Relaxed point defects in SnCNSF (Pnma)

Each is one defect in a periodic cell, named by the atoms that it adds and removes. Nearby atoms may have rearranged, and its site needn't be the most stable one. Unless it was free, the lattice is the bulk crystal's, which may come from another functional.

P in place of one S atom (C16F16N16PS15Sn16, charge -1), relaxed in r2SCAN+rVV10:
80
Lattice="7.599 -8.5847 0 7.599 8.5847 0 0 0 11.9052" pbc="T T T"
F 8.237 -5.376 0.272
F 8.222 -1.064 0.29
F 8.221 3.214 0.287
F 8.224 7.521 0.276
N 5.246 -5.359 0.504
N 5.216 -1.092 0.517
N 12.835 -1.033 0.507
N 5.209 3.253 0.515
Sn 8.628 -3.23 1.195
Sn 1.026 1.064 1.248
Sn 8.646 1.071 1.183
Sn 8.627 5.366 1.189
C 4.312 -1.081 1.277
C 11.931 -1.061 1.266
C 4.306 3.234 1.276
C 11.94 3.223 1.264
S 3.118 -1.071 2.359
S 10.748 -1.09 2.357
S 3.114 3.207 2.36
S 10.758 3.218 2.355
S 7 -5.344 3.502
S 7.003 -1.018 3.505
S 6.991 3.189 3.51
S 7.009 7.483 3.501
C 8.148 -1.025 4.638
C 8.144 3.174 4.636
C 8.069 -5.405 4.706
Sn 12.482 1.069 4.735
C 8.06 7.534 4.723
Sn 4.751 -3.069 4.779
Sn 4.773 1.063 4.781
Sn 4.744 5.218 4.785
N 9.015 -1.033 5.439
N 9.019 3.162 5.427
N 8.865 -5.448 5.577
F 4.409 -1.054 5.561
F 12.062 -1.053 5.625
N 1.237 -1.012 5.612
F 4.374 3.196 5.567
F 12.061 3.189 5.608
F 3.162 -3.3 6.215
F 10.752 -3.142 6.228
F 10.842 1.071 6.246
F 3.17 1.063 6.331
N 13.863 1.078 6.438
N 6.169 -3.157 6.481
N 6.176 1.09 6.469
N 6.156 5.295 6.493
Sn 10.441 -1.092 7.111
Sn 10.444 3.242 7.1
C 7.153 -7.507 7.223
C 7.065 -3.198 7.246
C 7.063 1.078 7.249
C 7.056 5.33 7.255
Sn 10.093 -5.564 7.386
Sn 2.47 -0.872 7.412
S 8.251 -3.235 8.341
S 8.245 5.364 8.346
P 8.344 -7.504 8.431
S 8.234 1.069 8.353
S 4.466 -3.205 9.507
S 12.057 -3.216 9.502
S 4.425 1.086 9.495
S 12.106 1.083 9.506
C 3.305 -3.223 10.617
C 10.906 -3.214 10.621
C 10.92 1.072 10.597
Sn 6.599 -5.397 10.655
Sn 6.585 -1.078 10.687
Sn 14.185 -1.018 10.658
C 3.314 1.066 10.664
Sn 6.578 3.243 10.687
N 10.021 -3.226 11.403
N 10.012 1.061 11.351
N 10.009 5.354 11.389
F 7.028 -3.207 11.542
N 2.478 1.046 11.496
F 6.993 -7.508 11.6
F 6.98 1.075 11.588
F 7.011 5.355 11.558

P in place of one S atom (C16F16N16PS15Sn16, charge +1), loosely relaxed in r2SCAN+rVV10:
80
Lattice="7.599 -8.5847 0 7.599 8.5847 0 0 0 11.9052" pbc="T T T"
F 8.203 -5.426 0.303
F 8.273 -1.138 0.302
F 8.239 7.472 0.286
F 8.196 3.175 0.373
N 5.185 -5.473 0.505
N 5.23 -1.091 0.521
N 12.863 -1.068 0.496
N 5.217 3.158 0.456
Sn 8.645 -3.29 1.146
Sn 8.663 0.98 1.243
Sn 1.056 1.055 1.215
Sn 8.609 5.295 1.212
C 4.338 -1.065 1.293
C 11.982 -1.072 1.282
C 11.905 3.112 1.294
C 4.345 3.164 1.251
S 10.828 -1.084 2.404
S 3.159 -1.031 2.393
S 10.756 3.113 2.427
S 3.195 3.184 2.378
S 6.862 -5.299 3.431
S 6.963 -1.057 3.583
S 6.878 7.416 3.616
S 6.904 3.278 3.662
C 8.085 -5.257 4.461
Sn 4.668 -3.111 4.708
C 8.12 -0.966 4.705
C 8.11 3.242 4.731
Sn 4.846 1.018 4.762
Sn 4.839 5.453 4.838
C 8.017 7.542 4.756
Sn 12.488 1.186 4.878
N 9.045 -5.237 5.158
N 8.999 -0.889 5.489
N 9.024 3.203 5.479
F 4.345 -1.023 5.561
N 1.277 -0.934 5.557
F 11.993 -1.109 5.743
F 12.022 3.252 5.658
F 4.275 3.305 6.116
F 3.137 -3.202 6.239
F 3.179 1.116 6.198
F 10.526 -3.243 6.256
N 6.118 -3.114 6.391
F 10.908 1.083 6.411
N 6.202 0.992 6.497
N 6.423 -7.226 6.576
N 6.201 5.441 6.552
Sn 10.035 -5.168 7.003
C 7.021 -3.207 7.137
C 7.408 -7.064 7.208
Sn 10.333 -0.928 7.235
Sn 10.373 3.396 7.213
Sn 2.668 -0.792 7.268
C 7.097 1.025 7.265
C 7.11 5.419 7.305
S 8.211 -3.298 8.232
P 8.734 -6.966 8.312
S 8.276 1.065 8.368
S 8.306 5.401 8.385
S 4.005 4.496 9.033
S 4.45 -3.196 9.532
S 4.509 0.935 9.539
S 12.046 1.087 9.512
C 10.61 -3.747 10.275
C 10.899 1.061 10.644
Sn 6.542 -5.408 10.67
C 3.295 -3.26 10.653
Sn 6.592 -1.121 10.696
C 3.382 0.987 10.692
Sn 6.66 3.111 10.705
Sn 6.647 7.498 10.719
N 9.932 -3.428 11.182
N 10.022 1.042 11.434
N 10.01 5.276 11.436
F 7.076 -7.572 11.479
N 2.523 1.03 11.499
F 6.988 -3.273 11.611
F 7.035 1.015 11.588
F 6.976 5.334 11.568

P in place of one S atom (C16F16N16PS15Sn16, charge +3), loosely relaxed in r2SCAN+rVV10:
80
Lattice="7.599 -8.5847 0 7.599 8.5847 0 0 0 11.9052" pbc="T T T"
F 8.224 -5.416 0.316
F 8.213 -1.14 0.28
F 8.219 3.127 0.317
F 8.26 7.425 0.329
N 5.267 -5.503 0.406
N 5.192 -1.173 0.495
N 12.904 -1.045 0.498
N 5.203 3.127 0.525
Sn 8.615 -3.272 1.143
Sn 1.109 1.042 1.249
Sn 8.658 0.973 1.2
C 12.022 3.078 1.23
Sn 8.614 5.267 1.183
C 4.329 -1.083 1.294
C 12.02 -1.041 1.281
C 4.315 3.148 1.301
S 3.189 -0.977 2.432
S 10.863 -1.043 2.405
S 10.907 3.089 2.399
S 3.151 3.184 2.418
S 6.882 -5.089 3.443
S 7.046 7.427 3.616
S 6.746 -0.852 3.722
S 6.756 3.071 3.728
C 8.043 -4.971 4.544
Sn 12.603 -2.917 4.576
Sn 12.509 1.367 4.566
Sn 4.693 -3.013 4.696
C 8.012 -0.876 4.741
C 8.017 3.114 4.748
C 8.116 7.278 4.825
Sn 4.874 1.131 4.934
N 8.935 -4.882 5.316
N 8.963 -0.91 5.436
N 8.965 3.165 5.446
F 12.109 -0.989 5.549
F 12.011 3.291 5.508
N 1.323 -1.416 5.676
F 4.203 -1.015 5.908
F 10.855 1.127 6.067
F 10.764 -3.077 6.18
F 3.211 -3.301 6.388
N 6.173 -3.087 6.406
F 3.987 2.97 6.352
N 6.205 5.419 6.422
N 6.443 -7.071 6.522
N 6.288 1.073 6.581
F 2.21 0.953 6.78
C 7.447 -6.895 7.09
Sn 9.982 -4.694 7.143
Sn 10.495 -0.83 7.076
C 7.075 -3.077 7.152
Sn 10.358 3.132 7.179
C 7.07 5.255 7.206
C 7.188 1.064 7.344
Sn 2.664 -1.514 7.468
P 8.983 -6.932 8.031
S 8.275 -3.029 8.259
S 8.203 5.057 8.345
S 8.38 1.042 8.431
S 11.653 -3.855 9.03
S 4.358 1 9.408
S 4.463 -3.385 9.495
S 12.087 1.073 9.501
C 10.665 -3.597 10.309
C 3.295 -3.351 10.612
C 3.321 1.002 10.644
C 10.931 1.03 10.628
Sn 6.662 -5.486 10.653
Sn 6.542 -1.115 10.691
Sn 6.585 3.07 10.734
Sn 6.697 7.462 10.727
N 9.988 -3.371 11.239
F 7.151 -7.594 11.438
N 10.055 0.987 11.417
N 10.001 5.273 11.381
F 7.041 -3.313 11.486
N 2.527 1.015 11.516
F 6.975 0.99 11.583
F 6.981 5.304 11.598

P in place of one S atom (C16F16N16PS15Sn16, atomic moments summing to 0.6 μB), relaxed in r2SCAN+rVV10:
80
Lattice="7.599 -8.5847 0 7.599 8.5847 0 0 0 11.9052" pbc="T T T"
F 8.234 -5.382 0.285
F 8.21 -1.082 0.299
F 8.22 3.211 0.298
F 8.226 7.514 0.299
N 5.243 -5.376 0.449
N 5.217 -1.104 0.492
N 12.827 -1.057 0.492
N 5.211 3.246 0.5
Sn 8.623 -3.227 1.188
Sn 1.051 1.052 1.235
Sn 8.632 1.061 1.189
C 11.957 3.218 1.232
Sn 8.632 5.358 1.18
C 4.325 -1.089 1.265
C 11.933 -1.067 1.264
C 4.319 3.228 1.272
S 10.796 3.224 2.346
S 3.156 -1.071 2.374
S 10.761 -1.076 2.37
S 3.142 3.208 2.374
S 6.936 -5.32 3.55
S 6.939 7.51 3.525
S 6.918 -1.046 3.586
S 6.944 3.186 3.568
C 8.089 7.522 4.646
C 8.071 -5.37 4.692
C 8.101 -1.05 4.68
C 8.118 3.199 4.672
Sn 4.767 -3.174 4.801
Sn 4.817 1.133 4.752
Sn 12.408 1.08 4.76
Sn 4.753 5.308 4.773
N 9.002 -1.059 5.444
N 1.358 -1.042 5.448
N 9.015 3.214 5.439
N 8.93 -5.411 5.502
F 12.023 -1.05 5.633
F 4.356 3.21 5.624
F 4.33 -1.062 5.703
F 12.013 3.241 5.679
F 3.148 -3.2 6.334
F 10.758 -3.171 6.253
F 3.177 1.078 6.306
F 10.8 1.088 6.277
N 6.169 -3.164 6.493
N 6.178 1.103 6.466
N 13.823 1.062 6.485
N 6.153 5.329 6.475
Sn 10.394 -1.104 7.152
Sn 2.668 -1.005 7.176
C 7.069 1.09 7.242
Sn 10.364 3.217 7.182
C 7.053 5.339 7.239
C 7.126 -7.507 7.255
Sn 10.238 -5.485 7.261
C 7.073 -3.183 7.252
S 8.259 -3.206 8.341
S 8.237 1.069 8.349
S 8.231 5.35 8.338
P 8.344 -7.503 8.437
S 4.457 -3.206 9.472
S 12.059 -3.225 9.499
S 4.434 1.065 9.478
S 12.091 1.08 9.517
C 3.303 -3.22 10.597
C 10.907 -3.224 10.623
C 3.315 1.055 10.639
C 10.909 1.068 10.613
Sn 6.633 -5.419 10.665
Sn 6.589 -1.081 10.674
Sn 14.196 -1.042 10.66
Sn 6.584 3.229 10.678
N 10.027 -3.226 11.411
N 10.004 1.057 11.371
N 10.02 5.361 11.382
F 7.031 -3.243 11.519
N 2.468 1.05 11.46
F 7.027 5.357 11.549
F 7.003 -7.513 11.601
F 6.991 1.065 11.586

P in place of one S atom (C16F16N16PS15Sn16, charge +2, atomic moments summing to 0.7 μB), loosely relaxed in r2SCAN+rVV10:
80
Lattice="7.599 -8.5847 0 7.599 8.5847 0 0 0 11.9052" pbc="T T T"
F 8.246 -5.393 0.305
F 8.195 -1.109 0.296
F 8.195 3.156 0.304
F 8.239 7.445 0.294
N 5.285 -5.468 0.406
N 5.187 -1.178 0.52
N 12.885 -1.056 0.461
N 5.177 3.194 0.503
Sn 8.628 -3.239 1.189
C 12.003 -1.067 1.245
Sn 1.079 1.045 1.217
Sn 8.631 1.022 1.187
C 12.023 3.15 1.213
Sn 8.606 5.291 1.156
C 4.299 -1.114 1.295
C 4.299 3.182 1.292
S 10.849 -1.084 2.372
S 3.134 -1.043 2.408
S 3.148 3.175 2.424
S 10.887 3.194 2.358
S 6.899 -5.16 3.55
S 7.004 7.425 3.612
S 6.827 -0.951 3.66
S 6.805 3.083 3.679
Sn 12.538 -2.984 4.625
Sn 12.442 1.288 4.584
C 8.061 -5.056 4.663
Sn 4.79 -3.057 4.734
C 8.068 -0.972 4.701
C 8.039 3.122 4.728
Sn 4.893 1.162 4.843
C 8.092 7.281 4.803
N 8.937 -4.982 5.45
N 9.005 -0.992 5.418
N 8.97 3.171 5.45
F 12.072 -1.017 5.535
F 11.986 3.257 5.532
N 1.301 -1.408 5.652
F 4.203 -0.977 5.884
F 10.83 1.102 6.125
F 4.135 2.916 6.077
F 10.842 -3.141 6.238
F 3.216 -3.293 6.376
N 13.889 1.306 6.447
N 6.205 5.402 6.429
N 6.188 -3.1 6.463
N 6.323 1.074 6.479
F 2.152 0.994 6.731
C 7.296 -7.213 7.042
Sn 10.45 -0.917 7.103
C 7.091 -3.056 7.217
Sn 10.372 3.132 7.179
C 7.071 5.264 7.218
Sn 10.167 -4.867 7.258
C 7.193 1.052 7.275
Sn 2.684 -1.471 7.405
P 8.762 -7.206 8.035
S 8.276 -2.98 8.32
S 8.352 1.026 8.397
S 8.208 5.096 8.354
S 11.917 -3.405 9.317
S 4.338 1.108 9.38
S 4.469 -3.338 9.487
S 12.064 1.059 9.498
C 10.848 -3.33 10.532
C 3.299 -3.321 10.601
C 10.902 1.036 10.617
C 3.3 1.061 10.613
Sn 6.685 -5.42 10.652
Sn 6.539 -1.096 10.703
Sn 6.546 3.124 10.69
Sn 6.668 7.485 10.673
F 7.14 -7.562 11.433
N 10.053 -3.255 11.397
N 10.016 1.013 11.396
N 10.004 5.283 11.369
F 7.049 -3.282 11.498
N 2.509 1.03 11.486
F 6.991 5.326 11.526
F 6.947 1.017 11.608

One interstitial H atom (C16F16HN16S16Sn16, charge +1), loosely relaxed in r2SCAN+rVV10:
81
Lattice="7.599 -8.5847 0 7.599 8.5847 0 0 0 11.9052" pbc="T T T"
F 8.213 -5.363 0.281
F 8.227 -1.08 0.283
F 8.236 7.521 0.29
F 8.213 3.213 0.373
N 5.238 -5.357 0.518
N 5.216 -1.07 0.519
N 12.829 -1.058 0.498
N 5.21 3.226 0.488
Sn 8.624 -3.201 1.162
Sn 1.025 1.065 1.171
Sn 8.64 1.056 1.229
Sn 8.642 5.359 1.227
C 11.939 -1.089 1.273
C 4.328 -1.049 1.297
C 4.33 3.217 1.274
C 11.937 3.222 1.285
S 10.768 -1.132 2.38
S 3.161 -1.028 2.408
S 3.168 3.22 2.389
S 10.765 3.217 2.391
S 7.028 -5.264 3.578
S 6.936 -1.062 3.558
S 6.946 3.25 3.613
S 6.912 7.451 3.566
C 8.158 -5.63 4.603
C 8.087 -1.054 4.688
Sn 12.397 1.06 4.733
C 8.137 3.249 4.702
Sn 4.859 5.398 4.737
C 8.074 7.403 4.685
Sn 4.804 -3.149 4.76
Sn 4.884 1.079 4.779
N 9.038 -5.874 5.39
N 1.353 -1.24 5.471
N 8.953 -1.049 5.489
N 9.036 3.243 5.466
F 4.412 -1.1 5.638
F 11.942 -1.084 5.579
H 1.997 1.821 5.563
F 12.027 3.202 5.634
F 4.432 3.183 5.854
F 3.058 0.958 6.091
F 10.773 1.063 6.243
F 3.236 -3.234 6.305
F 10.725 -3.241 6.262
N 6.241 -3.212 6.448
N 13.752 1.016 6.472
N 6.175 5.433 6.503
N 6.177 1 6.554
C 7.046 -7.574 7.248
C 7.117 -3.203 7.237
Sn 2.734 -1.105 7.184
Sn 10.351 -0.985 7.176
Sn 10.429 3.238 7.174
C 7.102 1.025 7.289
C 7.09 5.392 7.251
Sn 10.517 -5.076 7.42
S 8.227 -7.575 8.34
S 8.281 5.348 8.334
S 8.264 -3.174 8.374
S 8.309 1.051 8.358
S 12.011 -3.316 9.376
S 4.401 1.179 9.427
S 4.443 -3.196 9.501
S 12.049 1.061 9.509
C 10.887 -3.275 10.541
C 3.286 -3.225 10.623
C 3.28 1.12 10.584
C 10.894 1.071 10.636
Sn 6.563 -5.361 10.676
Sn 6.567 -1.053 10.692
Sn 14.212 -1.065 10.689
Sn 6.639 3.206 10.723
N 10.038 -3.247 11.356
N 2.429 1.068 11.399
N 10.012 1.072 11.421
N 10.004 5.333 11.407
F 7.025 -7.525 11.525
F 7.023 -3.201 11.521
F 7.001 1.077 11.604
F 7.009 5.355 11.596

One interstitial H atom (C16F16HN16S16Sn16, charge -1), loosely relaxed in r2SCAN+rVV10:
81
Lattice="7.599 -8.5847 0 7.599 8.5847 0 0 0 11.9052" pbc="T T T"
F 8.254 -5.344 0.273
F 8.253 -1.096 0.273
N 12.684 -0.946 0.352
N 5.092 3.118 0.354
F 8.061 3.213 0.5
F 8.054 7.515 0.506
N 5.229 -5.394 0.562
N 5.228 -1.03 0.566
Sn 8.644 -3.225 1.172
C 11.887 -1.016 1.218
Sn 8.638 1.022 1.214
Sn 1.039 1.112 1.216
C 4.286 3.164 1.214
C 4.318 -1.021 1.322
C 11.92 3.168 1.32
Sn 8.444 5.363 1.339
S 10.826 -1.104 2.425
S 3.137 -1.005 2.412
S 10.74 3.139 2.411
S 3.22 3.229 2.419
H 6.549 5.38 2.467
S 6.934 -5.279 3.589
S 6.928 -1.147 3.583
S 14.551 -0.606 3.604
S 6.943 2.766 3.596
Sn 5.349 5.358 3.953
C 8.127 -5.37 4.669
C 8.124 -1.073 4.661
C 8.129 2.921 4.679
C 8.135 7.822 4.689
Sn 4.732 -3.216 4.823
Sn 4.741 1.064 4.866
Sn 12.34 1.078 4.864
N 9.031 -5.462 5.423
N 9.032 -0.999 5.413
N 1.436 -0.894 5.439
N 9.031 3.044 5.428
N 6.843 5.374 5.562
F 12.029 -0.979 5.681
F 4.431 3.122 5.686
F 4.372 -1.14 5.787
F 11.97 3.286 5.782
F 3.036 -3.221 6.295
F 10.634 -3.223 6.264
F 10.795 1.128 6.445
N 6.165 -3.213 6.476
F 3.206 1.017 6.457
N 6.199 1.008 6.506
N 13.79 1.147 6.512
C 7.273 5.369 6.661
Sn 10.442 -5.213 7.111
Sn 10.441 -1.23 7.108
Sn 2.708 -1.069 7.245
Sn 10.306 3.209 7.239
C 7.065 -7.446 7.307
C 7.016 -3.218 7.294
C 7.067 1.004 7.305
S 7.941 5.367 8.123
S 8.217 -7.454 8.431
S 8.139 -3.223 8.446
S 8.214 0.999 8.433
S 12.148 -3.214 9.529
S 4.475 1.079 9.535
S 12.074 1.075 9.528
S 4.374 -3.22 9.632
C 3.063 -3.219 10.586
C 10.932 -3.221 10.59
C 3.289 1.014 10.621
C 10.888 1.12 10.618
Sn 6.531 -5.358 10.701
Sn 6.531 -1.079 10.702
Sn 14.216 -1.054 10.702
Sn 6.624 3.214 10.701
N 9.667 5.369 11.226
N 10.016 -3.229 11.336
N 2.378 0.949 11.372
N 9.979 1.166 11.372
F 7.012 -7.498 11.599
F 6.972 -3.22 11.628
F 7.011 1.057 11.601
F 6.886 5.363 11.675

One interstitial H atom (C16F16HN16S16Sn16, atomic moments summing to 0.6 μB), loosely relaxed in r2SCAN+rVV10:
81
Lattice="7.599 -8.5847 0 7.599 8.5847 0 0 0 11.9052" pbc="T T T"
F 8.211 -1.06 0.307
F 8.216 3.224 0.317
F 8.18 7.523 0.349
F 8.175 -5.355 0.359
N 5.159 -5.346 0.466
N 5.203 -1.055 0.525
N 12.802 -1.065 0.515
N 5.213 3.257 0.504
Sn 8.618 -3.211 1.212
Sn 8.632 1.081 1.217
Sn 8.613 5.369 1.221
C 4.308 -1.055 1.296
C 11.918 -1.063 1.298
Sn 0.976 1.098 1.25
C 4.323 3.239 1.279
C 11.898 3.228 1.274
S 3.146 -1.062 2.41
S 10.757 -1.058 2.414
S 3.16 3.206 2.394
S 10.757 3.217 2.413
S 6.932 -1.022 3.551
S 6.953 3.18 3.571
S 7.007 7.504 3.616
S 7.022 -5.085 3.726
C 8.159 -6.034 4.4
C 8.091 -1.017 4.669
Sn 12.476 1.103 4.745
C 8.123 3.188 4.677
Sn 4.829 5.347 4.707
C 8.191 7.598 4.697
Sn 4.882 -3.225 4.755
Sn 4.924 1.049 4.772
H 1.909 1.489 5.226
N 9.089 -6.158 5.262
F 11.982 -1.089 5.545
N 8.97 -1.004 5.456
N 1.501 -0.891 5.451
N 9.012 3.198 5.453
F 4.42 3.222 5.641
F 4.46 -1.084 5.663
F 12.032 3.223 5.656
F 10.674 -3.245 6.086
F 3.163 -3.219 6.233
F 10.819 1.072 6.247
N 6.325 1.085 6.442
F 3.421 1.04 6.487
N 13.767 1.028 6.53
N 6.133 5.392 6.48
N 6.134 -3.171 6.552
Sn 10.291 -5.346 7.073
Sn 10.403 -1.054 7.112
Sn 2.848 -1.109 7.196
C 7.186 1.064 7.248
Sn 10.391 3.25 7.161
C 7.042 5.371 7.235
C 7.075 -7.553 7.287
C 7.051 -3.171 7.295
S 8.228 5.351 8.321
S 8.267 -7.547 8.368
S 8.259 -3.179 8.359
S 8.323 1.044 8.389
S 12.024 -3.26 9.496
S 4.444 -3.234 9.531
S 4.408 1.127 9.545
S 12.048 1.076 9.506
C 10.875 -3.252 10.627
C 3.277 -3.218 10.639
C 10.895 1.077 10.63
Sn 6.574 -5.342 10.699
Sn 6.571 -1.054 10.714
Sn 14.177 -1.057 10.707
C 3.262 1.1 10.679
Sn 6.579 3.236 10.689
N 9.997 -3.239 11.417
N 10.01 1.077 11.412
N 9.985 5.38 11.414
N 2.387 1.082 11.47
F 6.978 -7.504 11.582
F 6.988 -3.207 11.591
F 6.99 1.082 11.601
F 6.994 5.367 11.587

One interstitial Na atom (C16F16N16NaS16Sn16, charge +1), loosely relaxed in r2SCAN+rVV10:
81
Lattice="7.599 -8.5847 0 7.599 8.5847 0 0 0 11.9052" pbc="T T T"
F 8.197 -5.371 0.31
F 8.198 -1.071 0.309
F 8.264 3.233 0.286
F 8.259 7.494 0.288
N 5.225 -5.358 0.462
N 5.226 -1.059 0.461
N 12.794 -1.044 0.542
N 5.198 3.198 0.549
Sn 8.55 -3.225 1.194
C 4.344 -1.077 1.243
Sn 1.023 1.048 1.188
Sn 8.621 1.081 1.185
C 11.942 3.229 1.244
Sn 8.869 5.355 1.196
C 11.874 -0.98 1.291
C 4.275 3.128 1.293
Na 5.701 5.371 1.769
S 3.178 -1.098 2.36
S 10.716 -1.01 2.402
S 3.115 3.151 2.401
S 10.776 3.232 2.362
S 6.949 3.184 3.526
S 6.946 7.553 3.531
S 6.941 -5.386 3.576
S 6.942 -1.043 3.573
C 8.112 3.257 4.645
C 8.117 7.474 4.643
C 8.103 -5.384 4.694
Sn 4.853 -3.219 4.736
C 8.103 -1.06 4.692
Sn 4.806 1.055 4.759
Sn 12.404 1.096 4.76
Sn 12.332 -3.219 4.912
N 1.4 -1.139 5.426
N 8.986 3.283 5.437
N 8.989 -5.386 5.473
N 8.989 -1.072 5.473
F 4.407 -1.068 5.641
F 11.999 3.215 5.635
F 11.978 -1.089 5.675
F 4.38 3.234 5.674
F 3.206 -3.217 6.281
F 3.17 1.059 6.282
F 10.765 1.088 6.279
N 6.214 -3.213 6.45
F 10.762 -3.219 6.365
N 6.19 1.092 6.457
N 13.783 1.078 6.46
N 6.165 5.371 6.531
C 7.068 -7.534 7.242
Sn 10.331 -5.427 7.215
C 7.096 -3.219 7.234
Sn 2.773 -1.092 7.163
Sn 10.331 -1.01 7.215
C 7.071 1.104 7.241
Sn 10.371 3.241 7.161
C 7.061 5.364 7.299
S 8.23 -7.571 8.36
S 8.254 -3.225 8.355
S 8.232 1.124 8.361
S 8.239 5.358 8.394
S 4.525 -3.215 9.431
S 12.037 -3.217 9.534
S 4.477 1.084 9.508
S 12.076 1.069 9.505
C 3.376 -3.224 10.55
Sn 6.609 -5.378 10.647
Sn 6.609 -1.05 10.647
C 3.304 1.082 10.615
C 10.906 1.053 10.615
C 10.881 -3.223 10.656
Sn 14.203 -1.064 10.695
Sn 6.604 3.219 10.698
N 10.087 5.352 11.331
N 10.005 -3.23 11.449
N 10.017 1.043 11.391
N 2.413 1.078 11.389
F 6.999 -3.22 11.535
F 6.999 -7.541 11.562
F 7.004 1.099 11.556
F 6.911 5.363 11.75

One interstitial Na atom (C16F16N16NaS16Sn16, atomic moments summing to 0.5 μB), relaxed in r2SCAN+rVV10:
81
Lattice="7.599 -8.5847 0 7.599 8.5847 0 0 0 11.9052" pbc="T T T"
F 8.223 -5.363 0.313
F 8.221 -1.072 0.312
F 8.283 3.234 0.3
F 8.279 7.504 0.299
N 5.283 -5.382 0.469
N 5.275 -1.056 0.469
N 12.863 -1.05 0.552
N 5.262 3.194 0.56
Sn 8.565 -3.229 1.198
Sn 1.03 1.047 1.191
Sn 8.635 1.077 1.2
Sn 8.882 5.353 1.2
C 4.391 -1.066 1.252
C 11.926 -0.979 1.285
C 4.326 3.119 1.293
C 11.998 3.204 1.253
Na 5.716 5.369 1.763
S 3.217 -1.08 2.356
S 10.744 -1.004 2.368
S 3.144 3.141 2.377
S 10.823 3.213 2.355
S 6.916 -5.388 3.589
S 6.918 -1.037 3.588
S 6.916 3.194 3.556
S 6.914 7.553 3.562
C 8.083 -5.387 4.701
Sn 4.835 -3.217 4.738
C 8.084 -1.053 4.701
Sn 4.793 1.055 4.75
Sn 12.389 1.095 4.748
C 8.092 3.261 4.661
C 8.095 7.477 4.66
Sn 12.306 -3.218 4.899
N 1.39 -1.138 5.43
N 8.979 3.289 5.439
N 8.977 -5.385 5.473
N 8.975 -1.067 5.477
F 11.987 3.216 5.64
F 4.395 -1.068 5.651
F 11.958 -1.087 5.683
F 4.356 3.231 5.681
F 3.196 -3.216 6.28
F 3.157 1.061 6.287
F 10.748 1.089 6.279
N 6.206 -3.211 6.442
F 10.748 -3.219 6.365
N 6.179 1.089 6.449
N 13.768 1.082 6.452
N 6.138 5.37 6.511
C 7.059 -7.539 7.227
Sn 10.316 -5.424 7.225
C 7.092 -3.218 7.223
Sn 2.761 -1.103 7.173
Sn 10.32 -1.017 7.225
C 7.067 1.104 7.227
Sn 10.362 3.248 7.173
C 7.05 5.361 7.263
S 8.228 -7.583 8.335
S 8.253 -3.226 8.338
S 8.233 1.126 8.339
S 8.236 5.351 8.348
S 4.514 -3.22 9.453
S 12.024 -3.22 9.535
S 4.465 1.08 9.515
S 12.059 1.077 9.517
C 3.329 -3.219 10.533
C 3.283 1.081 10.609
C 10.877 1.069 10.609
Sn 6.629 -5.375 10.652
C 10.868 -3.222 10.653
Sn 6.626 -1.054 10.655
Sn 14.222 -1.079 10.701
Sn 6.624 3.229 10.707
N 10.018 5.366 11.293
N 2.387 1.082 11.38
N 9.978 1.061 11.379
F 7.013 -3.221 11.547
N 9.997 -3.224 11.453
F 7.017 -7.538 11.562
F 7.018 1.089 11.568
F 6.922 5.357 11.746

One interstitial Cu atom (C16CuF16N16S16Sn16, charge +1), relaxed in r2SCAN+rVV10:
81
Lattice="7.599 -8.5847 0 7.599 8.5847 0 0 0 11.9052" pbc="T T T"
F 8.25 3.243 0.244
F 8.254 7.49 0.242
F 8.197 -5.375 0.327
F 8.201 -1.066 0.325
N 5.19 -5.334 0.47
N 5.192 -1.083 0.472
N 12.895 -1.172 0.581
N 5.296 3.338 0.585
Sn 8.684 5.364 1.009
Sn 8.608 -3.226 1.21
C 4.3 -1.122 1.242
Sn 1.048 1.085 1.177
Sn 8.644 1.05 1.178
C 11.898 3.272 1.244
C 11.955 -1.117 1.297
C 4.355 3.269 1.299
S 3.118 -1.168 2.34
S 10.738 -1.061 2.349
S 3.14 3.199 2.349
S 10.718 3.299 2.343
Cu 7.085 5.365 3.148
S 6.979 3.185 3.514
S 6.979 7.549 3.518
S 6.916 -5.394 3.56
S 6.916 -1.034 3.56
C 8.067 -5.397 4.69
Sn 4.831 -3.217 4.731
C 8.068 -1.046 4.689
C 8.129 3.204 4.679
C 8.132 7.52 4.676
Sn 12.204 -3.219 4.78
Sn 4.722 1.031 4.771
Sn 12.32 1.117 4.768
N 8.943 -5.401 5.481
N 1.391 -1.052 5.477
N 8.945 -1.053 5.48
N 8.982 3.185 5.484
F 11.918 -1.094 5.628
F 4.318 3.239 5.626
F 4.387 -1.071 5.665
F 11.98 3.216 5.658
F 3.156 -3.219 6.261
F 10.705 -3.219 6.337
F 3.16 1.05 6.327
F 10.757 1.097 6.322
N 6.193 -3.211 6.447
N 6.161 1.118 6.43
N 13.755 1.051 6.433
N 6.135 5.37 6.365
C 7.044 -7.549 7.211
Sn 10.301 -5.4 7.215
C 7.077 -3.218 7.231
Sn 2.782 -1.11 7.224
Sn 10.302 -1.041 7.212
C 7.047 1.116 7.211
Sn 10.38 3.255 7.228
C 7.009 5.364 7.158
S 8.21 -7.564 8.323
S 8.211 1.115 8.327
S 8.164 5.359 8.281
S 8.229 -3.224 8.356
S 4.528 -3.214 9.419
S 12.028 -3.216 9.508
S 4.45 1.036 9.476
S 12.051 1.117 9.478
C 3.351 -3.224 10.508
C 10.863 -3.224 10.621
C 3.279 1.067 10.581
C 10.88 1.071 10.582
Sn 6.598 -5.368 10.681
Sn 6.598 -1.061 10.682
Sn 14.145 -1.048 10.671
Sn 6.544 3.201 10.673
N 10.047 5.35 11.27
N 9.977 -3.232 11.401
N 9.991 1.027 11.358
N 2.389 1.098 11.355
F 7.081 5.367 11.419
F 6.978 -7.521 11.603
F 7 -3.221 11.566
F 6.978 1.079 11.602
